Relaxed structures from a DFT study of these cases:
- an O vacancy near the interface of amorphous Al2O3 on amorphous In3GaZn2O8
- an O vacancy with added 2 F near the interface of amorphous Al2O3 on amorphous In3GaZn2O8

They can include metastable forms and reference structures, such as a clean host or a free molecule. Learned potentials proposed many of the starting structures, and made any amorphous part.

A periodic cell (Al52F2Ga10In30O157Zn20), relaxed in r2SCAN:
271
Lattice="11 0 0 0 11 0 0 0 26.1985" pbc="T T T"
O 0.309 10.096 0.21
In 8.279 3.529 0.326
O 7.515 9.504 0.279
O 5.537 7.162 0.629
In 2.519 3.764 0.676
Zn 6.917 0.266 0.835
Zn 3.59 0.35 0.763
O 9.218 5.182 1.053
Ga 5.726 5.264 1.078
In 3.464 7.46 1.11
In 9.383 9.131 1.09
O 5.947 3.18 1.155
O 1.324 7.771 1.177
O 3.845 5.225 1.435
In 0.06 6.083 1.396
Zn 0.013 2.444 1.632
O 9.147 2.239 1.685
O 3.269 9.691 1.735
O 3.275 2.034 1.917
Zn 1.33 9.735 1.962
O 1.018 3.984 2.272
O 5.827 0.122 2.44
O 9.422 7.515 2.423
O 0.841 0.803 2.56
O 8.839 10.534 2.587
Zn 8.447 5.727 2.74
In 5.31 2.132 2.808
O 6.509 5.637 2.782
O 3.923 7.277 3.173
Zn 4.118 5.206 3.436
Ga 10.315 0.101 3.521
Ga 2.321 1.541 3.472
Zn 8.845 2.735 3.512
O 0.555 6.521 3.611
O 0.239 9.453 3.643
In 4.274 9.465 3.571
O 7.143 1.974 3.946
O 9.426 4.499 4.03
Ga 10.184 7.745 4.129
O 4.695 3.538 4.223
O 6.143 8.93 4.217
In 7.258 10.704 4.157
O 3.53 0.373 4.284
In 0.633 4.447 4.314
Zn 2.295 7.132 4.292
O 10.019 1.517 4.605
In 6.415 6.896 4.592
O 2.641 5.299 4.832
O 1.757 2.583 4.882
O 8.537 7.132 5.027
O 2.942 8.721 5.231
Zn 1.177 9.497 5.383
In 6.311 2.883 5.639
O 8.844 10.161 5.58
O 6.85 4.996 5.696
O 10.848 8.098 5.909
O 6.343 0.486 5.992
Zn 4.308 0.493 6.051
In 8.957 4.987 6.078
In 3.141 3.884 6.182
O 0.107 4.842 6.312
O 5.149 6.925 6.28
In 9.152 1.043 6.478
Zn 1.175 1.588 6.516
O 4.512 2.367 6.613
O 8.127 2.948 6.761
In 8.882 8.407 6.86
O 1.186 10.657 6.876
Zn 0.39 6.563 7.072
In 3.878 8.252 7.131
Zn 5.86 5.475 7.329
O 10.613 1.979 7.514
O 4.298 10.295 7.618
O 2.12 2.837 7.727
O 9.364 6.423 7.67
O 1.784 7.753 7.877
O 7.163 8.726 7.993
In 6.433 10.746 8.006
O 4.17 4.707 8.076
Ga 0.93 9.462 8.221
O 8.36 0.54 8.391
In 3.994 2.536 8.694
O 10.175 9.147 8.801
O 5.946 1.696 8.916
In 7.781 2.761 8.863
O 6.83 4.812 8.925
In 0.375 3.015 9.091
O 4.37 8.021 9.244
Zn 8.64 5.587 9.265
O 9.445 3.84 9.719
Zn 2.284 7.494 9.824
O 1.812 9.641 9.845
In 6.56 8.142 9.917
In 3.951 10.105 9.867
O 3.241 1.075 9.993
In 4.819 5.188 10.052
In 9.263 0.057 10.184
O 6.078 10.188 10.207
Ga 10.158 8.036 10.347
O 10.842 1.342 10.39
O 1.819 3.724 10.39
O 8.503 7.184 10.427
O 0.532 6.89 10.622
Zn 1.478 0.422 10.655
O 4.63 3.231 10.714
Zn 5.958 1.633 10.921
O 7.956 1.662 10.885
O 3.204 6.292 11.058
O 6.018 6.47 11.162
Ga 2.991 2.72 11.542
O 9.846 9.496 11.529
In 1.429 5.293 11.848
In 9.254 2.931 11.864
O 3.749 9.509 11.986
Zn 7.874 6.373 12.164
O 2.107 1.256 12.313
In 4.491 7.454 12.301
O 10.829 4.025 12.465
O 7.981 4.517 12.636
O 5.316 1.18 12.671
O 6.264 8.533 12.693
Zn 5.563 10.307 12.731
O 2.893 4.05 12.82
O 10.025 1.375 13.293
Ga 9.928 8.935 13.307
O 8.711 7.532 13.527
Ga 0.843 1.415 13.594
In 2.473 9.477 13.621
O 0.642 8.366 13.705
O 0.96 5.644 14.047
O 3.386 7.545 13.992
Ga 5.91 1.938 14.21
O 5.645 3.796 14.217
Al 10.998 4.208 14.192
Al 7.436 4.153 14.263
Zn 3.817 4.389 14.364
O 7.712 2.378 14.459
In 7.144 8.513 14.602
O 1.308 10.923 14.568
O 0.972 2.85 14.724
O 6.389 10.473 14.665
O 9.402 9.896 14.826
Al 0.791 7.095 14.939
In 9.17 1.056 15.213
O 9.554 4.424 15.205
O 7.303 5.633 15.328
O 3.107 9.403 15.711
O 4.048 5.765 15.833
O 10.243 7.256 15.838
Al 3.666 7.645 15.827
O 5.263 1.514 15.943
Al 8.986 5.992 15.941
O 5.635 7.673 15.912
O 3.044 3.516 16.229
O 1.947 6.913 16.232
Al 6.187 0.02 16.312
Al 5.755 5.844 16.343
Al 9.775 8.943 16.315
Al 1.839 10.518 16.253
Al 1.266 2.63 16.487
Al 2.409 5.197 16.641
O 8.102 8.408 16.65
O 10.431 2.044 16.685
O 7.862 0.397 16.804
O 2.11 1.137 16.84
Al 4.568 2.857 16.911
O 0.293 9.727 16.926
O 0.713 4.327 16.997
Al 9.799 3.64 17.222
O 5.748 4.158 17.155
O 5.566 9.803 17.426
O 8.956 5.236 17.549
Al 6.58 8.156 17.568
O 8.055 2.969 17.726
O 3.877 7.759 17.841
O 6.587 6.344 17.898
Al 7.285 4.593 17.999
O 2.592 10.274 18.202
Al 7.92 1.325 18.306
Al 4.092 9.419 18.295
O 4.194 2.083 18.428
O 2.614 5.295 18.399
Al 2.563 1.147 18.673
O 1.449 2.571 18.745
Al 0.828 9.649 18.658
Al 2.71 6.964 18.891
Al 1.178 4.361 19.022
O 10.238 3.521 19.08
O 1.337 8.027 19.121
O 6.461 0.735 19.154
O 6.844 8.612 19.325
O 10.138 9.126 19.277
O 9.304 0.941 19.355
O 0.764 0.23 19.533
Al 10.882 1.879 19.465
O 0.174 5.766 19.475
F 7.664 4.561 19.771
Al 9.559 5.034 19.829
O 8.982 6.735 19.81
Al 5.045 1.676 19.943
Al 10.699 7.462 19.853
O 4.482 9.453 20.091
Al 7.423 7.257 20.303
Al 6.325 10.144 20.292
Al 9.445 10.406 20.256
O 3.323 0.967 20.381
O 3.426 6.787 20.507
O 1.871 4.278 20.855
O 5.949 6.413 20.9
O 5.853 3.021 20.961
O 7.93 10.263 21.072
O 0.405 1.94 21.228
Al 4.732 7.844 21.268
Al 0.91 0.227 21.429
O 5.534 0.534 21.363
Al 3.768 10.572 21.447
O 2.06 9.881 21.539
Al 5.877 4.744 21.561
O 9.745 4.69 21.582
Al 2.839 5.548 21.615
O 0.084 7.516 21.582
O 10.373 10.44 21.738
F 8.012 7.714 21.91
O 5.953 9 21.95
Al 1.331 3.119 22.069
Al 6.436 1.821 22.274
O 4.219 4.644 22.308
Al 1.63 8.206 22.39
Al 0.013 5.83 22.481
O 3.531 8.23 22.586
Al 7.566 9.417 22.6
O 8.109 2.302 22.726
O 1.78 6.339 22.753
O 7.122 4.871 22.869
O 2.694 2.415 23.025
Al 8.774 4.091 22.968
O 0.582 4.093 23.286
O 3.95 10.93 23.268
O 0.956 0.435 23.424
Al 10.451 10.093 23.459
O 7.015 0.046 23.574
Al 4.029 3.418 23.585
O 5.521 2.46 23.679
O 9.79 6.008 23.733
O 8.979 9.068 23.66
Al 2.596 0.838 23.873
O 0.713 8.84 23.872
O 5.011 6.456 24.068
Al 8.328 1.276 24.207
Al 4.092 7.891 24.208
Al 6.558 5.801 24.301
Al 5.382 10.772 24.321
Al 9.231 7.469 24.438
O 9.806 0.408 24.599
O 9.318 3.546 24.615
O 5.322 9.087 24.826
Al 0.048 3.922 24.944
O 7.536 7.167 24.88
O 3.95 3.392 25.345
O 2.771 8.021 25.348
Al 0.478 0.668 25.398
O 2.3 0.617 25.553
O 7.403 1.793 25.634
Al 5.636 2.583 25.611
O 6.564 4.63 25.616
Al 0.986 8.429 25.635
O 5.141 0.758 25.793
O 0.453 2.402 25.865
O 10.249 7.76 25.852
Al 6.498 8.238 25.857
O 1.004 5.013 25.96

A periodic cell (Al52F2Ga10In30O157Zn20), relaxed in r2SCAN:
271
Lattice="11 0 0 0 11 0 0 0 26.1985" pbc="T T T"
O 0.373 10.113 0.208
O 7.538 9.44 0.256
In 8.235 3.525 0.384
In 2.529 3.754 0.611
O 5.543 7.122 0.568
Zn 6.921 0.201 0.832
Zn 3.577 0.367 0.793
Ga 5.723 5.25 1.033
O 9.248 5.191 0.964
In 3.486 7.459 1.102
In 9.4 9.137 1.113
O 5.978 3.196 1.151
O 1.346 7.763 1.172
O 3.847 5.213 1.409
In 0.107 6.06 1.431
Zn 0.03 2.479 1.605
O 9.166 2.268 1.721
O 3.283 9.69 1.735
O 3.294 2.066 1.917
Zn 1.347 9.742 1.965
O 1.036 4.012 2.27
O 9.445 7.496 2.421
O 5.844 0.116 2.454
O 0.856 0.834 2.547
O 8.845 10.553 2.57
O 6.536 5.639 2.731
Zn 8.465 5.73 2.681
In 5.332 2.132 2.802
O 3.954 7.27 3.161
Zn 4.111 5.188 3.407
Ga 10.329 0.133 3.492
Ga 2.332 1.571 3.467
Zn 8.858 2.755 3.545
O 0.577 6.538 3.622
O 0.234 9.471 3.625
In 4.292 9.478 3.57
O 7.158 1.981 3.948
O 9.44 4.534 4.005
Ga 10.188 7.746 4.134
O 4.711 3.54 4.206
O 6.161 8.926 4.199
In 7.263 10.711 4.166
O 3.531 0.389 4.271
In 0.647 4.456 4.317
Zn 2.326 7.14 4.29
O 10.039 1.526 4.606
In 6.414 6.889 4.563
O 2.658 5.306 4.823
O 1.767 2.602 4.885
O 8.536 7.147 5.027
O 2.954 8.736 5.217
Zn 1.184 9.507 5.365
In 6.31 2.888 5.638
O 8.835 10.176 5.582
O 6.847 5.007 5.68
O 10.848 8.121 5.903
Zn 4.287 0.516 6.048
O 6.319 0.497 5.979
In 8.955 5.017 6.059
In 3.147 3.914 6.197
O 0.105 4.861 6.307
O 5.157 6.947 6.27
In 9.168 1.057 6.474
Zn 1.185 1.602 6.515
O 4.507 2.389 6.613
O 8.139 2.965 6.741
In 8.872 8.426 6.86
O 1.203 10.67 6.855
Zn 0.388 6.586 7.068
In 3.889 8.274 7.131
Zn 5.863 5.499 7.321
O 10.628 1.968 7.531
O 4.283 10.319 7.615
O 2.12 2.86 7.726
O 9.367 6.446 7.657
O 1.79 7.773 7.869
O 7.156 8.75 8.003
In 6.419 10.769 7.995
O 4.175 4.733 8.079
Ga 0.94 9.486 8.21
O 8.351 0.555 8.368
In 3.988 2.561 8.704
In 7.781 2.782 8.845
O 10.182 9.174 8.787
O 5.943 1.726 8.896
O 6.838 4.829 8.908
In 0.387 3.041 9.091
Zn 8.642 5.612 9.253
O 4.357 8.057 9.253
O 9.453 3.863 9.686
Zn 2.3 7.504 9.814
O 1.802 9.672 9.842
In 6.563 8.193 9.943
In 3.937 10.131 9.878
O 3.233 1.101 10.009
In 9.28 0.074 10.145
In 4.843 5.196 10.059
O 6.06 10.241 10.19
Ga 10.178 8.064 10.339
O 10.837 1.378 10.397
O 1.849 3.745 10.38
O 8.519 7.223 10.399
O 0.547 6.912 10.616
Zn 1.469 0.446 10.674
O 4.636 3.245 10.72
Zn 5.964 1.613 10.902
O 7.96 1.666 10.852
O 3.217 6.302 11.061
O 6.029 6.498 11.146
O 9.891 9.538 11.51
Ga 2.998 2.738 11.56
In 9.263 2.934 11.817
In 1.44 5.305 11.845
O 3.728 9.541 12.008
Zn 7.905 6.382 12.119
O 2.083 1.29 12.33
In 4.491 7.482 12.29
O 10.867 3.985 12.415
O 7.984 4.523 12.543
O 6.258 8.573 12.643
O 5.311 1.227 12.668
Zn 5.527 10.347 12.79
O 2.88 4.056 12.855
O 9.989 1.383 13.295
Ga 9.934 8.99 13.291
O 8.724 7.588 13.451
Ga 0.81 1.438 13.607
In 2.452 9.475 13.646
O 0.62 8.38 13.753
O 0.905 5.658 14.023
O 3.414 7.552 14.003
O 5.685 3.95 14.106
Al 10.937 4.225 14.141
Ga 5.867 2.108 14.156
Al 7.539 4.243 14.231
Zn 3.844 4.492 14.356
O 7.673 2.438 14.477
In 7.146 8.466 14.555
O 1.289 10.948 14.581
O 6.369 10.415 14.65
O 0.866 2.868 14.76
O 9.411 9.92 14.831
O 9.409 4.51 14.972
Al 0.727 7.079 14.96
In 9.095 1.071 15.197
O 7.284 5.776 15.274
O 3.048 9.401 15.725
O 5.194 1.557 15.851
O 4.038 5.789 15.877
O 10.18 7.221 15.88
Al 3.622 7.649 15.851
O 5.619 7.684 15.943
Al 8.952 5.918 15.976
Al 6.109 0.065 16.238
O 1.912 6.9 16.224
O 3.003 3.522 16.255
Al 5.778 5.854 16.316
Al 9.754 8.939 16.309
Al 1.79 10.527 16.272
Al 1.164 2.665 16.512
O 8.064 8.477 16.63
O 10.289 2.094 16.725
Al 2.385 5.198 16.682
O 7.771 0.427 16.794
O 1.982 1.152 16.895
Al 4.525 2.852 16.91
O 5.773 4.144 16.946
O 0.27 9.699 16.963
O 0.696 4.338 17.079
O 5.466 9.869 17.369
Al 9.557 3.489 17.515
O 8.758 5.081 17.531
Al 6.506 8.308 17.457
O 3.864 7.774 17.859
O 7.87 2.859 18.022
O 6.604 6.38 18.022
Al 7 4.429 18.212
O 2.575 10.272 18.226
Al 7.848 1.168 18.394
O 4.218 2.005 18.427
O 2.593 5.315 18.44
Al 4.079 9.427 18.355
Al 2.547 1.141 18.705
Al 0.835 9.616 18.698
O 1.419 2.564 18.846
Al 1.146 4.374 19.023
Al 2.754 6.965 18.961
O 6.423 0.557 19.226
O 10.172 3.482 19.225
O 1.361 8.004 19.209
O 6.843 8.637 19.206
O 10.153 9.075 19.322
O 9.305 0.868 19.371
F 5.548 4.414 19.421
O 0.088 5.76 19.46
O 0.75 0.194 19.598
Al 10.877 1.841 19.562
Al 7.222 6.988 19.688
Al 10.689 7.442 19.93
Al 5.048 1.537 19.994
F 7.783 4.542 19.961
Al 9.553 5.042 20
O 8.915 6.757 19.996
O 4.519 9.338 20.144
Al 6.348 10.009 20.334
Al 9.472 10.354 20.296
O 3.338 0.867 20.402
O 3.499 6.748 20.551
O 1.819 4.316 20.889
O 6.055 6.403 20.888
O 5.917 2.729 21.076
O 7.957 10.222 21.104
Al 5.907 4.578 21.243
O 0.401 1.911 21.308
Al 4.857 7.736 21.326
O 5.507 0.3 21.44
Al 0.921 0.198 21.494
Al 3.767 10.446 21.514
Al 2.911 5.499 21.629
O 2.038 9.829 21.569
O 9.8 4.681 21.72
O 0.118 7.416 21.655
O 10.384 10.409 21.784
O 6.193 8.763 21.962
Al 1.369 3.101 22.088
O 4.302 4.543 22.197
Al 6.464 1.58 22.356
Al 1.678 8.174 22.412
Al 0.135 5.762 22.598
O 3.628 8.317 22.566
O 8.151 2.163 22.663
Al 7.553 9.557 22.69
O 7.106 4.765 22.76
O 1.912 6.34 22.801
Al 8.68 3.909 22.861
O 2.755 2.382 22.979
O 0.69 4.071 23.338
O 3.929 10.889 23.353
O 0.981 0.415 23.472
Al 4.122 3.362 23.517
O 8.975 8.888 23.517
Al 10.441 10.011 23.484
O 6.987 0.049 23.6
O 5.558 2.338 23.724
Al 2.614 0.866 23.907
O 0.728 8.802 23.884
O 10.04 5.912 23.986
O 5.007 6.44 23.974
Al 6.536 5.718 24.173
Al 4.122 7.89 24.197
Al 8.52 1.485 24.292
Al 5.369 10.772 24.39
O 9.262 3.374 24.523
Al 9.269 7.374 24.484
O 9.802 0.322 24.614
O 7.553 7.06 24.814
O 5.374 9.061 24.812
Al 10.958 4.039 24.928
O 3.981 3.389 25.293
O 2.804 8.042 25.342
Al 0.489 0.691 25.393
O 6.548 4.578 25.539
O 2.308 0.753 25.597
Al 5.658 2.572 25.605
Al 1.01 8.437 25.65
O 7.436 1.769 25.672
O 0.354 2.439 25.833
Al 6.544 8.166 25.805
O 5.164 0.741 25.867
O 10.241 7.829 25.871
O 1.017 5.022 25.975

A periodic cell (Al52F2Ga10In30O157Zn20), relaxed in r2SCAN:
271
Lattice="11 0 0 0 11 0 0 0 26.1985" pbc="T T T"
O 7.559 9.447 0.23
O 0.401 10.138 0.199
In 8.225 3.538 0.41
In 2.547 3.761 0.591
O 5.566 7.143 0.558
Zn 6.942 0.201 0.819
Zn 3.585 0.377 0.783
O 9.283 5.188 0.956
Ga 5.739 5.269 1.017
O 6.002 3.187 1.128
In 3.504 7.472 1.087
In 9.414 9.141 1.105
O 1.364 7.781 1.155
O 3.868 5.22 1.394
In 0.135 6.072 1.433
Zn 0.038 2.501 1.596
O 9.175 2.269 1.721
O 3.297 9.699 1.727
O 3.307 2.068 1.909
Zn 1.36 9.748 1.965
O 1.057 4.024 2.26
O 5.866 0.116 2.444
O 9.466 7.499 2.414
O 0.864 0.85 2.541
O 8.859 10.548 2.568
O 6.559 5.639 2.714
Zn 8.489 5.733 2.676
In 5.354 2.13 2.786
O 3.952 7.27 3.151
Zn 4.111 5.176 3.397
Ga 10.345 0.137 3.484
Ga 2.347 1.577 3.467
Zn 8.867 2.741 3.554
O 0.587 6.542 3.62
O 0.252 9.477 3.631
In 4.291 9.47 3.573
O 7.166 1.971 3.957
O 9.448 4.524 4.002
Ga 10.194 7.748 4.138
O 4.725 3.53 4.184
O 6.164 8.917 4.189
In 7.267 10.703 4.171
O 3.529 0.378 4.272
In 0.655 4.456 4.31
Zn 2.336 7.135 4.298
O 10.035 1.507 4.618
In 6.421 6.88 4.563
O 2.669 5.297 4.819
O 1.766 2.598 4.888
O 8.542 7.139 5.022
O 2.956 8.728 5.231
Zn 1.187 9.505 5.382
In 6.298 2.882 5.638
O 8.818 10.16 5.605
O 6.846 5 5.677
O 10.845 8.117 5.909
O 6.314 0.485 5.99
Zn 4.287 0.503 6.052
In 8.956 4.996 6.06
In 3.119 3.92 6.225
O 0.113 4.86 6.297
O 5.16 6.942 6.273
In 9.153 1.042 6.489
Zn 1.171 1.599 6.522
O 4.487 2.385 6.603
O 8.119 2.953 6.753
In 8.863 8.408 6.878
O 1.171 10.664 6.878
Zn 0.38 6.579 7.074
In 3.885 8.253 7.151
Zn 5.862 5.491 7.325
O 10.606 2.005 7.51
O 4.276 10.303 7.622
O 2.106 2.848 7.749
O 9.357 6.419 7.661
O 1.78 7.755 7.886
O 7.154 8.729 8.037
In 6.417 10.747 8.009
O 4.161 4.724 8.074
Ga 0.918 9.465 8.227
O 8.346 0.55 8.394
In 3.983 2.53 8.7
O 10.165 9.135 8.802
O 5.933 1.71 8.908
In 7.767 2.773 8.864
O 6.818 4.815 8.914
In 0.352 3.02 9.109
Zn 8.623 5.6 9.263
O 4.352 8.032 9.274
O 9.427 3.853 9.733
Zn 2.255 7.476 9.842
O 1.785 9.643 9.857
In 3.922 10.112 9.884
O 3.205 1.082 10.007
In 6.547 8.177 9.988
In 4.802 5.187 10.06
In 9.236 0.066 10.194
O 6.048 10.234 10.196
O 10.816 1.348 10.396
O 1.765 3.737 10.427
O 8.492 7.192 10.429
Ga 10.147 8.046 10.368
Zn 1.445 0.417 10.684
O 4.595 3.229 10.713
O 0.509 6.887 10.659
Zn 5.936 1.6 10.918
O 7.934 1.673 10.884
O 3.172 6.27 11.074
O 6.003 6.453 11.172
O 9.845 9.521 11.534
Ga 2.956 2.724 11.55
In 9.235 2.924 11.884
In 1.379 5.278 11.914
O 3.713 9.528 12.003
Zn 7.883 6.35 12.157
O 2.058 1.273 12.334
In 4.453 7.455 12.292
O 10.789 3.997 12.565
O 6.23 8.553 12.615
O 5.312 1.195 12.688
O 8.012 4.522 12.677
Zn 5.512 10.32 12.797
O 2.842 4.021 12.859
O 9.976 1.345 13.309
Ga 9.901 8.978 13.325
O 8.69 7.578 13.474
Ga 0.797 1.447 13.621
In 2.423 9.472 13.627
O 0.597 8.36 13.735
O 3.346 7.544 13.983
O 5.641 3.867 14.126
O 0.905 5.622 14.103
Ga 5.876 2.024 14.204
Al 7.452 4.2 14.314
Al 10.891 4.224 14.308
Zn 3.793 4.393 14.378
O 7.679 2.41 14.517
In 7.089 8.426 14.553
O 1.259 10.929 14.569
O 6.369 10.387 14.673
O 0.841 2.833 14.818
O 9.378 9.898 14.874
Al 0.741 7.086 14.971
In 9.139 1.067 15.245
O 7.267 5.734 15.279
O 9.448 4.464 15.363
O 3.058 9.404 15.711
O 3.979 5.755 15.824
Al 3.616 7.64 15.826
O 5.196 1.483 15.896
O 10.219 7.228 15.882
O 5.569 7.666 15.873
Al 8.847 6.092 16.14
Al 1.783 10.509 16.243
Al 6.139 0 16.286
O 2.975 3.493 16.28
Al 5.707 5.8 16.271
O 1.909 6.924 16.25
Al 9.752 8.909 16.327
Al 1.175 2.635 16.584
O 8.093 8.222 16.622
Al 2.358 5.194 16.664
O 7.808 0.4 16.812
O 10.305 2.081 16.796
O 2 1.108 16.89
Al 4.511 2.812 16.917
O 5.739 4.087 16.916
O 0.651 4.354 17.042
O 0.273 9.694 16.956
Al 9.627 3.684 17.312
O 5.541 9.781 17.424
Al 6.521 8.092 17.523
O 8.789 5.276 17.738
O 3.846 7.746 17.838
O 7.919 2.999 17.893
O 6.433 6.31 17.856
Al 6.96 4.547 18.208
Al 7.899 1.321 18.319
Al 4.092 9.384 18.327
O 2.602 10.251 18.253
O 4.183 1.982 18.438
O 2.535 5.311 18.426
Al 2.534 1.116 18.702
Al 0.844 9.626 18.679
O 1.429 2.588 18.763
Al 2.707 6.961 18.922
Al 1.059 4.408 19.004
O 6.453 0.682 19.148
O 10.214 3.561 19.147
O 1.353 8.031 19.22
O 6.928 8.618 19.221
O 10.145 9.11 19.312
O 9.299 0.95 19.358
F 5.518 4.342 19.403
O 0.033 5.841 19.418
O 0.754 0.225 19.546
Al 10.865 1.904 19.476
Al 9.478 5.103 19.901
Al 5.031 1.561 19.984
F 7.745 4.521 20.011
Al 10.691 7.491 19.964
O 4.591 9.305 20.126
Al 6.401 10.127 20.126
O 8.922 6.841 20.25
Al 9.497 10.434 20.254
O 3.33 0.858 20.427
O 3.446 6.772 20.525
Al 7.324 7.413 20.456
O 5.979 6.344 20.849
O 1.771 4.365 20.874
O 7.961 10.265 21.037
O 5.908 2.692 21.099
O 0.424 1.939 21.239
Al 5.923 4.546 21.192
Al 4.828 7.71 21.242
Al 0.959 0.228 21.434
O 5.543 0.229 21.375
O 2.051 9.821 21.547
Al 3.79 10.417 21.503
Al 2.914 5.501 21.604
O 9.82 4.689 21.658
O 0.159 7.443 21.669
O 10.404 10.457 21.747
O 6.511 8.454 21.839
Al 1.362 3.122 22.061
O 4.304 4.538 22.157
Al 6.483 1.536 22.362
Al 1.689 8.191 22.4
O 3.754 8.384 22.531
Al 0.154 5.767 22.551
Al 7.604 9.592 22.64
O 8.168 2.16 22.66
O 7.122 4.778 22.735
Al 8.697 3.924 22.79
O 1.965 6.378 22.799
O 2.759 2.413 22.954
O 0.707 4.097 23.321
O 3.946 10.92 23.329
O 1 0.443 23.43
O 6.925 0.001 23.526
Al 4.142 3.373 23.492
O 9.021 8.933 23.48
Al 10.489 10.069 23.453
O 5.569 2.332 23.712
Al 2.627 0.897 23.873
O 0.761 8.844 23.872
O 10.083 5.94 23.962
O 5.009 6.408 23.991
Al 6.559 5.721 24.155
Al 4.144 7.871 24.177
Al 8.641 1.621 24.308
Al 9.302 7.407 24.447
Al 5.363 10.764 24.386
O 9.288 3.416 24.484
O 9.84 0.369 24.599
O 7.581 7.079 24.772
O 5.396 9.047 24.771
Al 10.972 4.104 24.909
O 4.004 3.392 25.275
O 2.825 8.057 25.317
Al 0.517 0.721 25.395
O 6.581 4.602 25.54
O 2.332 0.781 25.569
O 7.471 1.783 25.634
Al 5.676 2.563 25.582
Al 1.029 8.462 25.635
O 0.364 2.474 25.82
O 10.259 7.857 25.848
Al 6.57 8.171 25.778
O 5.189 0.734 25.863
O 1.048 5.053 25.967
